Relaxed structures: P63/mmc Ru(0001) on Pnma TiSi(210)

15 cells of Ru(0001) on 2 of TiSi(210), with [25-70] along [1-20]; the film is strained by +3.6% and −0.9% in the plane and −0.4% along its normal. The learned potential PET-MAD placed the film on the substrate, for up to three pairs of terminations. DFT then relaxed up to 6 Å on each side of the interface, with the rest of the substrate held and the rest of the film rigid, and the same atoms of each slab alone.

The interface (Ru90Si40Ti40), relaxed in r2SCAN+rVV10:
170
Lattice="0 9.7399 0 -9.9762 0 0 0 0 36" pbc="T T F"
Si -9.239 1.668 6.566
Si -4.251 1.668 6.566
Si -8.221 6.538 6.565
Si -3.233 6.538 6.565
Ti -8.096 4.033 7.005
Ti -3.108 4.033 7.005
Ti -9.363 8.901 7.003
Ti -4.375 8.901 7.003
Si -5.653 3.433 7.279
Si -0.665 3.433 7.279
Si -6.817 8.303 7.277
Si -1.829 8.303 7.277
Ti -6.835 1.139 7.422
Ti -1.847 1.139 7.422
Ti -5.636 6.01 7.424
Ti -0.648 6.01 7.424
Si -9.316 4.338 9.149
Si -4.328 4.338 9.149
Si -8.144 9.208 9.147
Si -3.156 9.208 9.147
Ti -9.322 1.777 9.234
Ti -4.334 1.777 9.234
Ti -8.137 6.647 9.234
Ti -3.149 6.647 9.234
Ti -6.868 3.752 9.745
Ti -1.88 3.752 9.745
Ti -5.604 8.623 9.745
Ti -0.616 8.623 9.745
Si -6.733 1.203 9.925
Si -1.745 1.203 9.925
Si -5.738 6.073 9.925
Si -0.75 6.073 9.925
Si -8.204 2.121 11.54
Si -3.216 2.121 11.54
Si -9.254 6.991 11.54
Si -4.266 6.991 11.54
Ti -9.337 4.425 11.686
Ti -4.349 4.425 11.686
Ti -8.121 9.295 11.686
Ti -3.133 9.295 11.686
Ti -5.627 1.549 12.178
Ti -0.639 1.549 12.178
Ti -6.843 6.419 12.178
Ti -1.855 6.419 12.178
Si -6.761 3.851 12.33
Si -1.776 3.851 12.325
Si -5.707 8.724 12.324
Si -0.721 8.721 12.322
Si -9.24 9.663 13.943
Si -8.219 4.795 13.958
Si -3.23 4.776 13.973
Si -4.253 9.655 13.97
Ti -3.113 2.229 14.147
Ti -8.103 2.251 14.131
Ti -9.351 7.117 14.144
Ti -4.375 7.104 14.111
Ti -5.631 4.241 14.642
Ti -0.645 4.224 14.625
Ti -6.849 9.113 14.624
Ti -1.838 9.087 14.637
Si -5.635 1.672 14.707
Si -0.659 1.66 14.706
Si -6.828 6.542 14.717
Si -1.816 6.511 14.699
Si -3.153 7.454 16.431
Ti -8.172 4.862 16.512
Ti -9.347 9.735 16.477
Ti -4.381 0.006 16.559
Si -9.29 2.532 16.586
Si -4.275 2.59 16.633
Ti -3.18 4.917 16.571
Si -8.154 7.387 16.643
Ti -6.832 2.098 16.81
Ti -5.555 7 16.816
Ti -1.829 1.933 16.854
Ti -0.616 6.879 16.858
Si -0.759 4.367 17.148
Si -5.777 4.467 17.167
Si -1.763 9.195 17.189
Si -6.921 9.342 17.15
Ru -7.915 1.246 18.906
Ru -5.139 1.929 18.887
Ru -9.786 3.183 18.943
Ru -9.16 5.816 18.934
Ru -6.62 6.425 18.899
Ru -3.805 7.147 18.856
Ru -8.573 8.423 18.877
Ru -3.214 0.048 19.005
Ru -0.458 0.62 18.965
Ru -2.615 2.736 18.96
Ru -7.228 3.866 19.005
Ru -1.904 5.25 19.034
Ru -4.448 4.537 19.071
Ru -1.22 7.816 19.1
Ru -5.743 9.038 19.065
Ru -5.374 7.517 21.049
Ru -7.395 9.512 21.047
Ru -4.722 0.46 21.098
Ru -2.074 1.115 21.07
Ru -9.375 1.72 21.086
Ru -6.721 2.351 21.056
Ru -4.081 3.017 21.103
Ru -1.398 3.679 21.059
Ru -8.742 4.332 21.064
Ru -6.083 4.975 21.06
Ru -3.407 5.675 21.101
Ru -0.718 6.266 21.111
Ru -8.064 6.926 21.058
Ru -2.782 8.248 21.082
Ru -0.053 8.886 21.081
Ru -3.19 0.001 23.18
Ru -0.544 0.646 23.183
Ru -7.852 1.283 23.163
Ru -5.206 1.946 23.189
Ru -2.533 2.596 23.17
Ru -9.842 3.235 23.182
Ru -7.192 3.877 23.162
Ru -4.526 4.543 23.185
Ru -1.87 5.188 23.179
Ru -9.17 5.83 23.181
Ru -6.54 6.486 23.172
Ru -3.872 7.146 23.19
Ru -1.212 7.793 23.175
Ru -8.509 8.423 23.164
Ru -5.852 9.073 23.171
Ru -4.718 0.438 25.296
Ru -2.058 1.088 25.296
Ru -9.373 1.737 25.296
Ru -6.713 2.386 25.296
Ru -4.053 3.036 25.296
Ru -1.393 3.685 25.296
Ru -8.708 4.334 25.296
Ru -6.048 4.984 25.296
Ru -3.388 5.633 25.296
Ru -0.728 6.282 25.296
Ru -8.043 6.932 25.296
Ru -5.383 7.581 25.296
Ru -2.723 8.23 25.296
Ru -0.062 8.88 25.296
Ru -7.378 9.529 25.296
Ru -3.182 0.001 27.435
Ru -0.521 0.65 27.435
Ru -7.837 1.3 27.435
Ru -5.177 1.949 27.435
Ru -2.517 2.598 27.435
Ru -9.832 3.248 27.435
Ru -7.172 3.897 27.435
Ru -4.512 4.546 27.435
Ru -1.852 5.196 27.435
Ru -9.167 5.845 27.435
Ru -6.507 6.494 27.435
Ru -3.847 7.144 27.435
Ru -1.187 7.793 27.435
Ru -8.502 8.442 27.435
Ru -5.842 9.091 27.435
Ru -4.704 0.438 29.474
Ru -2.043 1.087 29.474
Ru -9.359 1.736 29.474
Ru -6.699 2.386 29.474
Ru -4.038 3.035 29.474
Ru -1.378 3.684 29.474
Ru -8.694 4.334 29.474
Ru -6.034 4.983 29.474
Ru -3.373 5.632 29.474
Ru -0.713 6.282 29.474
Ru -8.029 6.931 29.474
Ru -5.369 7.58 29.474
Ru -2.708 8.229 29.474
Ru -0.048 8.879 29.474
Ru -7.364 9.528 29.474

The strained slab of P63/mmc Ru(0001) alone (Ru90), relaxed in r2SCAN+rVV10:
90
Lattice="0 9.7399 0 -9.9762 0 0 0 0 24" pbc="T T F"
Ru -0.559 0.586 6.793
Ru -7.875 1.235 6.793
Ru -5.214 1.885 6.793
Ru -2.554 2.534 6.793
Ru -9.87 3.183 6.793
Ru -7.21 3.833 6.793
Ru -4.549 4.482 6.793
Ru -1.889 5.131 6.793
Ru -9.205 5.781 6.793
Ru -6.544 6.43 6.793
Ru -3.884 7.079 6.793
Ru -1.224 7.729 6.793
Ru -8.54 8.378 6.793
Ru -5.879 9.027 6.793
Ru -3.219 9.677 6.793
Ru -4.742 0.379 8.813
Ru -2.082 1.028 8.813
Ru -9.397 1.678 8.813
Ru -6.737 2.327 8.813
Ru -4.077 2.976 8.813
Ru -1.417 3.626 8.813
Ru -8.732 4.275 8.813
Ru -6.072 4.924 8.813
Ru -3.412 5.574 8.813
Ru -0.751 6.223 8.813
Ru -8.067 6.872 8.813
Ru -5.407 7.522 8.813
Ru -2.747 8.171 8.813
Ru -0.086 8.82 8.813
Ru -7.402 9.47 8.813
Ru -0.555 0.584 10.928
Ru -7.871 1.234 10.928
Ru -5.211 1.883 10.928
Ru -2.551 2.532 10.928
Ru -9.866 3.181 10.928
Ru -7.206 3.831 10.928
Ru -4.546 4.48 10.928
Ru -1.885 5.129 10.928
Ru -9.201 5.779 10.928
Ru -6.541 6.428 10.928
Ru -3.881 7.077 10.928
Ru -1.22 7.727 10.928
Ru -8.536 8.376 10.928
Ru -5.876 9.025 10.928
Ru -3.216 9.675 10.928
Ru -4.737 0.383 13.051
Ru -2.077 1.032 13.051
Ru -9.392 1.681 13.051
Ru -6.732 2.331 13.051
Ru -4.072 2.98 13.051
Ru -1.411 3.629 13.051
Ru -8.727 4.279 13.051
Ru -6.067 4.928 13.051
Ru -3.407 5.577 13.051
Ru -0.746 6.227 13.051
Ru -8.062 6.876 13.051
Ru -5.402 7.525 13.051
Ru -2.742 8.175 13.051
Ru -0.081 8.824 13.051
Ru -7.397 9.473 13.051
Ru -0.54 0.595 15.19
Ru -7.856 1.244 15.19
Ru -5.196 1.893 15.19
Ru -2.536 2.543 15.19
Ru -9.851 3.192 15.19
Ru -7.191 3.841 15.19
Ru -4.531 4.491 15.19
Ru -1.871 5.14 15.19
Ru -9.186 5.789 15.19
Ru -6.526 6.439 15.19
Ru -3.866 7.088 15.19
Ru -1.205 7.737 15.19
Ru -8.521 8.387 15.19
Ru -5.861 9.036 15.19
Ru -3.201 9.685 15.19
Ru -4.722 0.382 17.229
Ru -2.062 1.031 17.229
Ru -9.378 1.681 17.229
Ru -6.718 2.33 17.229
Ru -4.057 2.979 17.229
Ru -1.397 3.629 17.229
Ru -8.713 4.278 17.229
Ru -6.053 4.927 17.229
Ru -3.392 5.577 17.229
Ru -0.732 6.226 17.229
Ru -8.048 6.875 17.229
Ru -5.388 7.525 17.229
Ru -2.727 8.174 17.229
Ru -0.067 8.823 17.229
Ru -7.383 9.473 17.229
